Relaxed point defects in WSeS (P-3m1)

Each is one defect in a periodic cell, named by the atoms that it adds and removes. Nearby atoms may have rearranged, and its site needn't be the most stable one. Unless it was free, the lattice is the bulk crystal's, which may come from another functional.

One interstitial F atom (FS18Se18W18, atomic moments summing to 0.8 μB), loosely relaxed in r2SCAN+rVV10:
55
Lattice="9.7007 0 0 4.8503 8.401 0 0 0 12.8296" pbc="T T T"
S 1.591 0.918 1.706
S 4.866 0.923 1.699
S 8.081 0.933 1.658
S 6.462 3.73 1.659
S 9.703 3.727 1.66
S 3.233 3.751 1.699
S 4.85 6.531 1.658
S 8.08 6.539 1.66
S 11.313 6.531 1.658
W 3.227 1.859 3.207
W 6.468 1.861 3.197
W 9.685 1.86 3.2
W 4.848 4.666 3.197
W 8.08 4.663 3.182
W 11.31 4.666 3.196
W 6.456 7.453 3.2
W 9.699 7.457 3.197
W 12.927 7.461 3.184
Se 1.607 0.926 4.894
Se 4.855 0.929 4.893
Se 8.08 0.924 4.887
Se 3.234 3.736 4.892
Se 6.473 3.735 4.882
Se 9.694 3.735 4.882
Se 4.842 6.532 4.886
Se 8.083 6.526 4.883
Se 11.318 6.532 4.884
Se 3.236 1.87 7.909
Se 6.488 1.878 7.967
Se 9.686 1.877 7.968
Se 4.869 4.683 7.967
Se 8.087 4.671 7.992
Se 11.303 4.68 7.963
Se 6.468 7.453 7.966
Se 9.704 7.451 7.964
Se 12.936 7.471 7.992
W 1.612 0.933 9.631
W 4.87 0.929 9.626
W 3.237 3.758 9.626
W 8.092 0.943 9.681
W 6.471 3.74 9.679
W 9.71 3.74 9.678
W 4.86 6.542 9.68
W 8.091 6.544 9.678
W 11.321 6.539 9.678
S 3.24 1.873 10.979
S 6.462 1.862 11.198
S 9.71 1.864 11.199
S 4.844 4.668 11.197
S 8.087 4.67 11.208
S 11.327 4.668 11.199
S 6.469 7.478 11.2
S 9.705 7.477 11.2
S 12.935 7.469 11.208
F 3.189 1.844 12.754

One interstitial F atom (FS18Se18W18, charge -1), relaxed in HSE06:
55
Lattice="9.7007 0 0 4.8503 8.401 0 0 0 12.8296" pbc="T T T"
S 1.61 0.928 1.519
S 4.851 0.914 1.508
S 8.094 0.928 1.519
S 3.22 3.742 1.508
S 6.484 3.742 1.509
S 9.701 3.73 1.533
S 4.852 6.542 1.52
S 8.084 6.532 1.533
S 11.316 6.531 1.532
W 3.235 1.864 3.002
W 6.46 1.865 3.001
W 9.699 1.856 3.039
W 4.849 4.657 3.002
W 8.084 4.662 3.037
W 11.311 4.662 3.036
W 6.461 7.464 3.038
W 9.696 7.459 3.035
W 12.932 7.462 3.036
Se 1.648 0.948 4.693
Se 4.855 0.944 4.689
Se 8.06 0.945 4.691
Se 3.247 3.729 4.689
Se 6.461 3.728 4.688
Se 9.705 3.729 4.713
Se 4.852 6.505 4.691
Se 8.084 6.536 4.713
Se 11.322 6.535 4.712
F 9.693 0.001 6.419
Se 3.231 1.864 8.113
Se 6.469 1.862 8.112
Se 9.701 1.893 8.134
Se 4.848 4.669 8.112
Se 8.092 4.67 8.137
Se 11.306 4.67 8.137
Se 12.905 7.449 8.132
Se 6.492 7.453 8.134
Se 9.699 7.454 8.137
W 1.622 0.936 9.79
W 4.857 0.94 9.79
W 8.092 0.933 9.787
W 3.243 3.737 9.79
W 6.469 3.735 9.789
W 9.704 3.741 9.824
W 4.854 6.542 9.787
W 8.092 6.533 9.824
W 11.318 6.534 9.825
S 3.237 1.867 11.294
S 6.469 1.866 11.293
S 9.701 1.856 11.306
S 4.852 4.667 11.293
S 8.069 4.656 11.317
S 11.333 4.656 11.318
S 6.46 7.47 11.306
S 9.701 7.484 11.318
S 12.943 7.47 11.307

One interstitial F atom (FS18Se18W18, atomic moments summing to 0.9 μB), relaxed in HSE06:
55
Lattice="9.7007 0 0 4.8503 8.401 0 0 0 12.8296" pbc="T T T"
S 1.614 0.929 1.494
S 4.855 0.916 1.485
S 8.097 0.929 1.494
S 3.224 3.743 1.486
S 6.487 3.743 1.486
S 9.705 3.732 1.509
S 4.855 6.543 1.495
S 8.087 6.534 1.508
S 11.32 6.533 1.508
W 3.236 1.864 2.972
W 6.464 1.866 2.971
W 9.7 1.856 3.007
W 4.851 4.659 2.972
W 8.086 4.664 3.006
W 11.313 4.663 3.005
W 6.462 7.466 3.007
W 9.699 7.46 3.005
W 12.936 7.465 3.006
Se 1.645 0.947 4.666
Se 4.855 0.943 4.662
Se 8.064 0.945 4.665
Se 3.247 3.73 4.662
Se 6.463 3.729 4.661
Se 9.705 3.729 4.686
Se 4.853 6.509 4.665
Se 8.084 6.537 4.686
Se 11.323 6.536 4.685
F 9.694 0.001 6.419
Se 3.23 1.862 8.141
Se 6.469 1.861 8.14
Se 4.848 4.669 8.14
Se 9.701 1.889 8.16
Se 8.091 4.668 8.164
Se 11.307 4.668 8.165
Se 6.489 7.453 8.161
Se 9.698 7.454 8.164
Se 12.908 7.451 8.16
W 1.617 0.933 9.82
W 4.855 0.938 9.821
W 8.091 0.932 9.818
W 3.241 3.735 9.821
W 6.467 3.734 9.82
W 4.853 6.542 9.818
W 9.702 3.739 9.854
W 8.089 6.532 9.854
W 11.318 6.534 9.854
S 3.233 1.865 11.317
S 6.466 1.864 11.317
S 9.698 1.854 11.33
S 4.848 4.666 11.317
S 8.066 4.655 11.34
S 11.329 4.655 11.34
S 6.457 7.469 11.331
S 9.698 7.482 11.34
S 12.94 7.469 11.332

One interstitial F atom (FS18Se18W18, charge +1), relaxed in HSE06:
55
Lattice="9.7007 0 0 4.8503 8.401 0 0 0 12.8296" pbc="T T T"
S 1.602 0.928 1.693
S 4.862 0.927 1.694
S 8.081 0.937 1.671
S 3.231 3.749 1.694
S 6.463 3.734 1.671
S 9.701 3.734 1.671
S 4.85 6.535 1.671
S 8.081 6.54 1.671
S 11.313 6.535 1.672
W 3.227 1.863 3.186
W 6.465 1.864 3.185
W 9.689 1.865 3.184
W 4.847 4.668 3.183
W 8.078 4.666 3.173
W 11.308 4.668 3.184
W 6.458 7.461 3.184
W 9.696 7.461 3.185
W 12.927 7.464 3.176
Se 6.472 3.739 4.849
Se 1.614 0.935 4.855
Se 4.851 0.935 4.855
Se 8.083 0.93 4.852
Se 3.233 3.738 4.854
Se 9.696 3.738 4.851
Se 4.846 6.538 4.852
Se 8.082 6.532 4.851
Se 11.321 6.538 4.854
Se 6.489 1.875 7.998
Se 9.68 1.871 7.999
Se 4.872 4.678 7.998
Se 8.087 4.668 8.036
Se 11.295 4.68 7.996
Se 6.461 7.444 7.999
Se 9.703 7.438 7.996
Se 12.927 7.46 8.033
Se 3.235 1.865 8.058
W 1.546 0.891 9.673
W 4.937 0.883 9.673
W 8.089 0.954 9.696
W 6.464 3.731 9.697
W 9.72 3.727 9.697
W 3.235 3.834 9.672
W 4.872 6.526 9.696
W 11.301 6.523 9.696
W 8.088 6.555 9.697
S 3.239 1.869 10.911
S 6.482 1.864 11.209
S 9.688 1.861 11.211
S 4.859 4.677 11.211
S 8.089 4.669 11.195
S 11.307 4.677 11.218
S 9.707 7.45 11.218
S 6.458 7.454 11.212
S 12.931 7.462 11.195
F 3.238 1.869 12.477

One interstitial Zn atom (S38Se38W38Zn, charge +2), relaxed in r2SCAN+rVV10:
115
Lattice="-11.3174 -8.401 0 -12.9342 5.6007 0 -6.4671 0 -12.8296" pbc="T T T"
Zn -6.478 0.002 -12.827
S -24.259 -4.666 -11.259
S -21.024 -4.663 -11.256
S -14.547 -4.663 -11.255
S -25.863 -1.868 -11.256
S -22.637 -1.869 -11.262
S -19.403 -1.875 -11.259
S -16.168 -1.874 -11.258
S -12.931 -1.864 -11.259
S -24.248 0.935 -11.259
S -21.022 0.925 -11.257
S -17.783 0.924 -11.256
S -14.559 0.933 -11.258
S -11.328 0.933 -11.256
S -16.18 -7.475 -11.218
S -17.785 -4.673 -11.247
S -9.698 -1.866 -11.247
S -8.075 0.927 -11.217
S -19.402 3.744 -11.219
S -16.174 3.734 -11.247
W -17.786 -6.521 -9.687
W -14.533 -6.525 -9.723
W -25.872 -3.734 -9.725
W -22.639 -3.733 -9.733
W -19.403 -3.738 -9.726
W -16.168 -3.738 -9.725
W -12.932 -3.731 -9.732
W -24.249 -0.934 -9.733
W -21.021 -0.939 -9.733
W -17.785 -0.941 -9.732
W -14.553 -0.935 -9.733
W -11.317 -0.932 -9.726
W -8.097 -0.943 -9.688
W -19.403 1.842 -9.724
W -22.633 1.866 -9.726
W -16.173 1.865 -9.725
W -12.941 1.867 -9.731
W -9.722 1.877 -9.724
W -17.774 4.658 -9.688
Se -16.153 -7.461 -8.012
Se -21.026 -4.664 -8.03
Se -17.785 -4.652 -8.014
Se -14.543 -4.663 -8.028
Se -11.318 -4.67 -8.033
Se -25.861 -1.865 -8.028
Se -22.636 -1.869 -8.034
Se -19.404 -1.868 -8.033
Se -16.166 -1.868 -8.033
Se -12.937 -1.866 -8.033
Se -9.717 -1.877 -8.015
Se -21.02 0.923 -8.029
Se -17.786 0.921 -8.028
Se -14.554 0.928 -8.033
Se -11.327 0.936 -8.029
Se -8.102 0.941 -8.012
Se -19.403 3.713 -8.012
Se -16.155 3.723 -8.015
Se -12.934 3.733 -8.032
Se -17.785 -6.533 -4.797
Se -14.564 -6.523 -4.815
Se -11.315 -6.513 -4.818
Se -22.617 -3.741 -4.818
Se -19.391 -3.736 -4.8
Se -16.165 -3.729 -4.796
Se -12.933 -3.722 -4.801
Se -9.699 -3.723 -4.8
Se -21.002 -0.923 -4.814
Se -17.781 -0.934 -4.796
Se -14.553 -0.933 -4.796
Se -11.315 -0.933 -4.796
Se -8.083 -0.932 -4.795
Se -4.858 -0.936 -4.801
Se -19.4 1.869 -4.796
Se -16.175 1.862 -4.801
Se -12.933 1.851 -4.815
Se -9.693 1.864 -4.799
Se -14.566 4.66 -4.818
W -12.944 -7.458 -3.142
W -20.997 -4.677 -3.105
W -17.778 -4.667 -3.098
W -14.545 -4.666 -3.104
W -8.086 -4.666 -3.103
W -11.316 -4.643 -3.106
W -22.621 -1.858 -3.141
W -19.402 -1.868 -3.103
W -16.166 -1.865 -3.097
W -12.934 -1.86 -3.097
W -9.698 -1.862 -3.096
W -6.469 -1.866 -3.097
W -17.787 0.93 -3.097
W -14.551 0.938 -3.104
W -11.316 0.937 -3.103
W -8.08 0.933 -3.096
W -4.847 0.933 -3.104
W -16.187 3.724 -3.106
W -12.932 3.721 -3.142
S -14.545 -6.535 -1.582
S -11.316 -6.544 -1.611
S -22.644 -3.727 -1.611
S -19.391 -3.734 -1.573
S -16.159 -3.734 -1.571
S -12.935 -3.724 -1.573
S -9.697 -3.726 -1.573
S -6.471 -3.735 -1.57
S -21.021 -0.935 -1.582
S -17.787 -0.937 -1.57
S -14.551 -0.926 -1.571
S -11.316 -0.926 -1.57
S -8.082 -0.931 -1.567
S -4.855 -0.933 -1.573
S -16.172 1.862 -1.574
S -12.933 1.873 -1.582
S -9.695 1.863 -1.573
S -6.46 1.866 -1.57
S -14.539 4.673 -1.614

One interstitial Zn atom (S38Se38W38Zn), relaxed in r2SCAN+rVV10:
115
Lattice="-11.3174 -8.401 0 -12.9342 5.6007 0 -6.4671 0 -12.8296" pbc="T T T"
S -22.637 -1.869 -11.256
S -16.167 -1.879 -11.253
S -12.928 -1.866 -11.252
S -14.56 0.936 -11.253
S -16.17 -7.471 -11.209
S -24.259 -4.664 -11.247
S -21.024 -4.677 -11.24
S -17.786 -4.681 -11.233
S -14.546 -4.676 -11.246
S -25.873 -1.861 -11.241
S -19.403 -1.88 -11.247
S -9.693 -1.865 -11.233
S -24.244 0.933 -11.246
S -21.011 0.929 -11.242
S -17.794 0.929 -11.244
S -11.315 0.938 -11.244
S -8.082 0.928 -11.207
S -19.404 3.738 -11.21
S -16.178 3.737 -11.234
W -17.788 -6.533 -9.679
W -14.535 -6.524 -9.686
W -25.874 -3.73 -9.714
W -22.638 -3.731 -9.72
W -19.406 -3.745 -9.714
W -16.162 -3.743 -9.716
W -12.933 -3.734 -9.722
W -24.247 -0.937 -9.719
W -21.023 -0.942 -9.722
W -17.783 -0.941 -9.724
W -14.552 -0.936 -9.73
W -11.316 -0.928 -9.717
W -8.089 -0.939 -9.678
W -19.402 1.848 -9.689
W -22.629 1.863 -9.714
W -16.176 1.862 -9.717
W -12.939 1.864 -9.724
W -9.716 1.87 -9.687
W -17.785 4.661 -9.68
Se -16.161 -7.466 -7.989
Se -21.028 -4.661 -8.007
Se -17.784 -4.654 -8.005
Se -14.541 -4.656 -8.009
Se -11.317 -4.669 -8.024
Se -25.855 -1.867 -8.01
Se -22.635 -1.87 -8.021
Se -19.4 -1.872 -8.027
Se -16.163 -1.87 -8.029
Se -12.936 -1.865 -8.028
Se -9.719 -1.877 -8.004
Se -21.024 0.917 -8.012
Se -17.78 0.915 -8.014
Se -14.553 0.928 -8.029
Se -11.334 0.932 -8.011
Se -8.093 0.935 -7.986
Se -19.404 3.72 -7.986
Se -16.155 3.72 -8.005
Se -12.938 3.73 -8.027
Se -17.782 -6.531 -4.802
Se -14.564 -6.52 -4.825
Se -11.315 -6.521 -4.844
Se -22.626 -3.736 -4.844
Se -19.385 -3.733 -4.819
Se -16.166 -3.728 -4.8
Se -12.939 -3.715 -4.816
Se -9.696 -3.717 -4.817
Se -21 -0.923 -4.826
Se -17.783 -0.935 -4.801
Se -14.556 -0.931 -4.8
Se -11.32 -0.929 -4.802
Se -8.084 -0.93 -4.808
Se -4.864 -0.933 -4.82
Se -19.402 1.869 -4.805
Se -16.178 1.856 -4.821
Se -12.935 1.853 -4.825
Se -9.691 1.861 -4.822
Se -14.559 4.665 -4.841
W -22.63 -1.862 -3.152
W -12.931 3.733 -3.15
W -12.935 -7.461 -3.15
W -21.003 -4.67 -3.142
W -17.78 -4.665 -3.105
W -14.543 -4.662 -3.113
W -8.09 -4.663 -3.116
W -11.317 -4.649 -3.141
W -19.403 -1.872 -3.113
W -16.167 -1.865 -3.1
W -12.936 -1.859 -3.106
W -9.696 -1.858 -3.108
W -6.472 -1.864 -3.11
W -17.787 0.934 -3.108
W -14.557 0.943 -3.113
W -11.313 0.944 -3.116
W -8.081 0.931 -3.109
W -4.846 0.93 -3.115
W -16.184 3.723 -3.144
S -14.541 -6.538 -1.596
S -11.315 -6.538 -1.621
S -22.638 -3.728 -1.623
S -19.404 -3.738 -1.585
S -16.16 -3.736 -1.577
S -12.926 -3.73 -1.586
S -9.708 -3.73 -1.588
S -6.475 -3.734 -1.583
S -21.026 -0.936 -1.596
S -17.791 -0.934 -1.577
S -14.552 -0.921 -1.577
S -11.316 -0.92 -1.582
S -8.082 -0.931 -1.574
S -4.846 -0.939 -1.589
S -16.174 1.876 -1.584
S -12.934 1.88 -1.596
S -9.695 1.877 -1.589
S -6.46 1.864 -1.582
S -14.55 4.67 -1.621
Zn -0.005 0.001 0

One interstitial Zn atom (S38Se38W38Zn, charge +1, atomic moments summing to 0.8 μB), loosely relaxed in r2SCAN+rVV10:
115
Lattice="-11.3174 -8.401 0 -12.9342 5.6007 0 -6.4671 0 -12.8296" pbc="T T T"
S -24.26 -4.665 -11.259
S -21.025 -4.67 -11.254
S -14.544 -4.668 -11.256
S -25.867 -1.864 -11.254
S -22.636 -1.87 -11.267
S -19.403 -1.879 -11.26
S -16.167 -1.879 -11.263
S -12.929 -1.865 -11.262
S -24.245 0.934 -11.259
S -21.016 0.925 -11.255
S -17.788 0.924 -11.256
S -14.56 0.934 -11.262
S -11.324 0.937 -11.255
S -16.169 -7.469 -11.212
S -17.785 -4.677 -11.244
S -9.696 -1.865 -11.244
S -8.083 0.93 -11.211
S -19.403 3.735 -11.213
S -16.176 3.735 -11.245
W -17.785 -6.526 -9.683
W -14.527 -6.521 -9.704
W -25.871 -3.731 -9.725
W -22.639 -3.731 -9.732
W -19.405 -3.741 -9.725
W -16.163 -3.74 -9.726
W -12.929 -3.731 -9.732
W -24.246 -0.935 -9.732
W -21.021 -0.942 -9.733
W -17.782 -0.943 -9.734
W -14.551 -0.936 -9.738
W -11.317 -0.929 -9.726
W -8.093 -0.941 -9.683
W -19.401 1.839 -9.706
W -22.629 1.864 -9.725
W -16.174 1.863 -9.726
W -12.941 1.866 -9.733
W -9.724 1.878 -9.705
W -17.777 4.66 -9.684
Se -16.155 -7.463 -8.001
Se -21.03 -4.661 -8.021
Se -17.785 -4.651 -8.013
Se -14.54 -4.657 -8.022
Se -11.317 -4.67 -8.034
Se -25.855 -1.867 -8.022
Se -22.636 -1.871 -8.033
Se -19.402 -1.871 -8.035
Se -16.165 -1.87 -8.037
Se -12.938 -1.866 -8.036
Se -9.72 -1.879 -8.012
Se -21.024 0.915 -8.024
Se -17.782 0.913 -8.024
Se -14.555 0.926 -8.037
Se -11.336 0.933 -8.022
Se -8.101 0.938 -8.001
Se -19.404 3.713 -8.001
Se -16.154 3.719 -8.013
Se -12.937 3.73 -8.035
Se -17.782 -6.531 -4.794
Se -14.564 -6.52 -4.817
Se -11.314 -6.513 -4.829
Se -22.618 -3.739 -4.829
Se -19.383 -3.734 -4.807
Se -16.163 -3.727 -4.792
Se -12.937 -3.714 -4.806
Se -9.695 -3.716 -4.806
Se -20.998 -0.922 -4.817
Se -17.781 -0.935 -4.793
Se -14.554 -0.931 -4.793
Se -11.316 -0.929 -4.794
Se -8.082 -0.93 -4.796
Se -4.864 -0.934 -4.808
Se -19.401 1.87 -4.796
Se -16.178 1.856 -4.809
Se -12.933 1.85 -4.817
Se -9.689 1.86 -4.808
Se -14.564 4.661 -4.829
W -12.941 -7.46 -3.146
W -20.994 -4.678 -3.124
W -17.777 -4.667 -3.096
W -14.544 -4.663 -3.103
W -8.089 -4.665 -3.105
W -11.317 -4.639 -3.124
W -22.625 -1.86 -3.146
W -19.402 -1.871 -3.103
W -16.167 -1.865 -3.092
W -12.936 -1.858 -3.096
W -9.697 -1.858 -3.096
W -6.472 -1.866 -3.098
W -17.789 0.93 -3.097
W -14.556 0.94 -3.104
W -11.314 0.94 -3.105
W -8.079 0.931 -3.097
W -4.847 0.93 -3.105
W -16.192 3.72 -3.126
W -12.933 3.725 -3.147
S -14.542 -6.536 -1.585
S -11.315 -6.536 -1.618
S -22.636 -3.731 -1.618
S -19.395 -3.737 -1.574
S -16.158 -3.735 -1.567
S -12.93 -3.724 -1.574
S -9.702 -3.726 -1.575
S -6.473 -3.735 -1.571
S -21.022 -0.935 -1.586
S -17.789 -0.936 -1.567
S -14.551 -0.922 -1.567
S -11.316 -0.922 -1.57
S -8.082 -0.931 -1.563
S -4.852 -0.937 -1.576
S -16.175 1.868 -1.574
S -12.933 1.877 -1.585
S -9.693 1.87 -1.576
S -6.458 1.864 -1.57
S -14.55 4.668 -1.619
Zn -0.007 0.001 0.001

One interstitial Zn atom (S18Se18W18Zn, charge +1, atomic moments summing to 0.8 μB), relaxed in HSE06:
55
Lattice="9.7007 0 0 4.8503 8.401 0 0 0 12.8296" pbc="T T T"
Zn 9.695 0 0
S 4.85 0.933 1.629
S 3.236 3.731 1.629
S 6.46 3.729 1.629
S 9.697 3.73 1.633
S 4.847 6.543 1.646
S 8.079 6.53 1.634
S 11.314 6.53 1.636
S 1.612 0.928 1.656
S 8.089 0.926 1.652
W 3.245 1.868 3.145
W 6.45 1.865 3.146
W 4.843 4.652 3.148
W 8.074 4.657 3.138
W 11.314 4.655 3.138
W 9.691 7.464 3.138
W 9.695 1.869 3.161
W 6.468 7.457 3.16
W 12.921 7.457 3.16
Se 1.625 0.936 4.822
Se 4.85 0.929 4.819
Se 8.076 0.934 4.824
Se 3.235 3.732 4.819
Se 6.461 3.729 4.817
Se 9.698 3.741 4.818
Se 4.849 6.526 4.826
Se 8.09 6.524 4.819
Se 11.304 6.523 4.818
Se 3.249 1.876 8.009
Se 6.463 1.876 8.007
Se 9.704 1.873 8
Se 4.855 4.659 8.008
Se 8.092 4.67 8.009
Se 11.318 4.668 8.007
Se 6.477 7.465 8.002
Se 9.702 7.47 8.007
Se 12.928 7.463 8.004
W 1.632 0.942 9.666
W 4.862 0.936 9.688
W 8.085 0.943 9.665
W 3.239 3.745 9.689
W 6.479 3.742 9.688
W 9.71 3.747 9.678
W 4.859 6.53 9.665
W 8.103 6.535 9.68
W 11.308 6.531 9.681
S 3.239 1.869 11.19
S 6.474 1.869 11.192
S 9.706 1.857 11.179
S 4.856 4.67 11.193
S 8.093 4.67 11.198
S 11.317 4.668 11.197
S 6.464 7.474 11.175
S 9.703 7.467 11.198
S 12.941 7.471 11.169

One interstitial Na atom (NaS18Se18W18, charge +1), relaxed in r2SCAN+rVV10:
55
Lattice="9.7007 0 0 4.8503 8.401 0 0 0 12.8296" pbc="T T T"
Na 9.699 0 0
S 4.851 0.942 1.648
S 3.241 3.732 1.647
S 6.462 3.732 1.644
S 9.701 3.734 1.638
S 8.084 6.535 1.638
S 11.318 6.535 1.639
S 1.662 0.96 1.69
S 8.04 0.96 1.689
S 4.851 6.483 1.69
W 3.251 1.876 3.191
W 6.444 1.877 3.19
W 9.698 1.874 3.183
W 4.848 4.64 3.19
W 8.079 4.663 3.166
W 11.315 4.663 3.166
W 6.473 7.459 3.183
W 9.697 7.465 3.166
W 12.92 7.458 3.184
Se 1.622 0.936 4.872
Se 4.852 0.925 4.881
Se 8.081 0.936 4.871
Se 3.227 3.739 4.881
Se 6.476 3.739 4.881
Se 9.701 3.74 4.862
Se 4.851 6.531 4.872
Se 8.089 6.531 4.863
Se 11.312 6.53 4.864
Se 8.076 4.661 7.945
Se 11.326 4.66 7.945
Se 9.701 7.475 7.946
Se 3.241 1.869 7.963
Se 6.463 1.869 7.964
Se 9.702 1.869 7.955
Se 4.852 4.66 7.964
Se 6.472 7.464 7.954
Se 12.931 7.464 7.955
W 1.633 0.941 9.642
W 8.08 0.941 9.643
W 9.704 3.76 9.636
W 4.855 6.526 9.643
W 8.108 6.523 9.636
W 11.302 6.523 9.635
W 4.856 0.935 9.66
W 3.238 3.737 9.66
W 6.474 3.737 9.661
S 9.702 1.916 11.136
S 6.512 7.44 11.137
S 12.891 7.439 11.135
S 3.235 1.865 11.188
S 6.469 1.864 11.189
S 4.851 4.665 11.189
S 8.091 4.668 11.182
S 11.312 4.668 11.179
S 9.701 7.458 11.178

One interstitial Na atom (NaS18Se18W18, charge +1), relaxed in HSE06:
55
Lattice="9.7007 0 0 4.8503 8.401 0 0 0 12.8296" pbc="T T T"
Na 9.699 0 -0.001
S 4.85 0.942 1.679
S 1.658 0.959 1.716
S 8.041 0.958 1.715
S 3.239 3.732 1.678
S 6.46 3.731 1.676
S 9.7 3.734 1.669
S 4.849 6.486 1.715
S 8.082 6.535 1.669
S 11.316 6.535 1.669
W 3.247 1.875 3.2
W 6.444 1.876 3.199
W 9.695 1.872 3.191
W 4.847 4.642 3.199
W 8.077 4.663 3.177
W 11.312 4.662 3.177
W 6.47 7.459 3.192
W 9.694 7.465 3.177
W 12.919 7.458 3.193
Se 1.622 0.937 4.858
Se 4.852 0.926 4.868
Se 8.081 0.937 4.859
Se 3.227 3.741 4.868
Se 6.477 3.74 4.869
Se 9.701 3.74 4.851
Se 4.851 6.532 4.859
Se 8.089 6.532 4.851
Se 11.312 6.532 4.851
Se 3.241 1.868 7.975
Se 6.463 1.867 7.976
Se 9.701 1.868 7.967
Se 4.852 4.659 7.976
Se 8.076 4.659 7.957
Se 11.326 4.659 7.958
Se 6.471 7.463 7.967
Se 9.7 7.473 7.958
Se 12.931 7.462 7.968
W 1.634 0.941 9.633
W 4.858 0.935 9.649
W 8.083 0.94 9.634
W 3.24 3.737 9.649
W 6.476 3.737 9.65
W 9.706 3.758 9.627
W 4.858 6.527 9.635
W 8.108 6.524 9.627
W 11.306 6.525 9.627
S 9.704 1.913 11.111
S 11.313 4.668 11.148
S 6.511 7.442 11.112
S 12.895 7.441 11.11
S 9.703 7.457 11.148
S 3.237 1.865 11.157
S 6.47 1.864 11.158
S 4.853 4.666 11.157
S 8.093 4.668 11.151

One interstitial Mg atom (MgS38Se38W38, charge +2), relaxed in r2SCAN+rVV10:
115
Lattice="-11.3174 -8.401 0 -12.9342 5.6007 0 -6.4671 0 -12.8296" pbc="T T T"
S -24.261 -4.665 -11.257
S -21.029 -4.66 -11.256
S -14.544 -4.659 -11.255
S -25.86 -1.866 -11.255
S -22.638 -1.869 -11.26
S -19.405 -1.875 -11.258
S -16.168 -1.875 -11.258
S -12.933 -1.863 -11.258
S -24.249 0.934 -11.257
S -21.025 0.92 -11.256
S -17.784 0.919 -11.256
S -14.561 0.933 -11.258
S -11.334 0.936 -11.256
S -16.152 -7.457 -11.214
S -17.787 -4.668 -11.247
S -9.705 -1.868 -11.248
S -8.105 0.942 -11.215
S -19.405 3.711 -11.216
S -16.171 3.732 -11.247
W -17.786 -6.518 -9.694
W -14.525 -6.519 -9.719
W -25.872 -3.732 -9.724
W -22.641 -3.732 -9.73
W -19.405 -3.737 -9.725
W -16.167 -3.737 -9.724
W -12.931 -3.729 -9.73
W -24.249 -0.933 -9.729
W -21.022 -0.939 -9.73
W -17.785 -0.941 -9.73
W -14.554 -0.935 -9.731
W -11.32 -0.93 -9.725
W -8.1 -0.943 -9.694
W -19.404 1.834 -9.72
W -22.634 1.865 -9.725
W -16.174 1.864 -9.725
W -12.944 1.868 -9.73
W -9.73 1.882 -9.72
W -17.774 4.658 -9.694
Se -16.155 -7.461 -8.017
Se -21.029 -4.662 -8.025
Se -17.787 -4.656 -8.016
Se -14.543 -4.66 -8.025
Se -11.319 -4.669 -8.03
Se -25.86 -1.865 -8.024
Se -22.638 -1.869 -8.03
Se -19.405 -1.869 -8.031
Se -16.167 -1.869 -8.031
Se -12.939 -1.865 -8.031
Se -9.715 -1.875 -8.017
Se -21.024 0.921 -8.025
Se -17.786 0.919 -8.025
Se -14.557 0.928 -8.031
Se -11.333 0.935 -8.025
Se -8.102 0.94 -8.017
Se -19.405 3.713 -8.017
Se -16.161 3.724 -8.016
Se -12.937 3.732 -8.03
Se -17.784 -6.534 -4.801
Se -14.56 -6.526 -4.814
Se -11.317 -6.515 -4.814
Se -22.619 -3.742 -4.814
Se -19.389 -3.737 -4.805
Se -16.165 -3.73 -4.8
Se -12.936 -3.72 -4.806
Se -9.698 -3.722 -4.806
Se -21.006 -0.927 -4.814
Se -17.783 -0.937 -4.8
Se -14.554 -0.933 -4.8
Se -11.317 -0.932 -4.8
Se -8.084 -0.933 -4.801
Se -4.861 -0.936 -4.807
Se -19.402 1.867 -4.801
Se -16.178 1.858 -4.806
Se -12.935 1.855 -4.815
Se -9.693 1.86 -4.806
Se -14.566 4.659 -4.814
W -12.948 -7.46 -3.137
W -20.991 -4.683 -3.111
W -17.778 -4.669 -3.101
W -14.547 -4.666 -3.106
W -8.087 -4.667 -3.106
W -11.318 -4.636 -3.111
W -22.622 -1.859 -3.136
W -19.402 -1.872 -3.106
W -16.168 -1.867 -3.1
W -12.937 -1.86 -3.101
W -9.699 -1.862 -3.101
W -6.472 -1.868 -3.102
W -17.79 0.927 -3.101
W -14.555 0.935 -3.107
W -11.316 0.935 -3.106
W -8.081 0.93 -3.101
W -4.85 0.93 -3.107
W -16.196 3.718 -3.112
W -12.935 3.718 -3.137
S -14.55 -6.534 -1.584
S -11.317 -6.513 -1.615
S -22.616 -3.745 -1.616
S -19.387 -3.737 -1.575
S -16.16 -3.735 -1.573
S -12.937 -3.72 -1.575
S -9.696 -3.722 -1.575
S -6.472 -3.736 -1.573
S -21.017 -0.933 -1.583
S -17.788 -0.939 -1.573
S -14.553 -0.927 -1.573
S -11.317 -0.927 -1.573
S -8.083 -0.933 -1.571
S -4.861 -0.935 -1.576
S -16.177 1.857 -1.576
S -12.935 1.867 -1.584
S -9.692 1.858 -1.575
S -6.461 1.864 -1.573
S -14.57 4.656 -1.616
Mg -0.001 0 -0.001
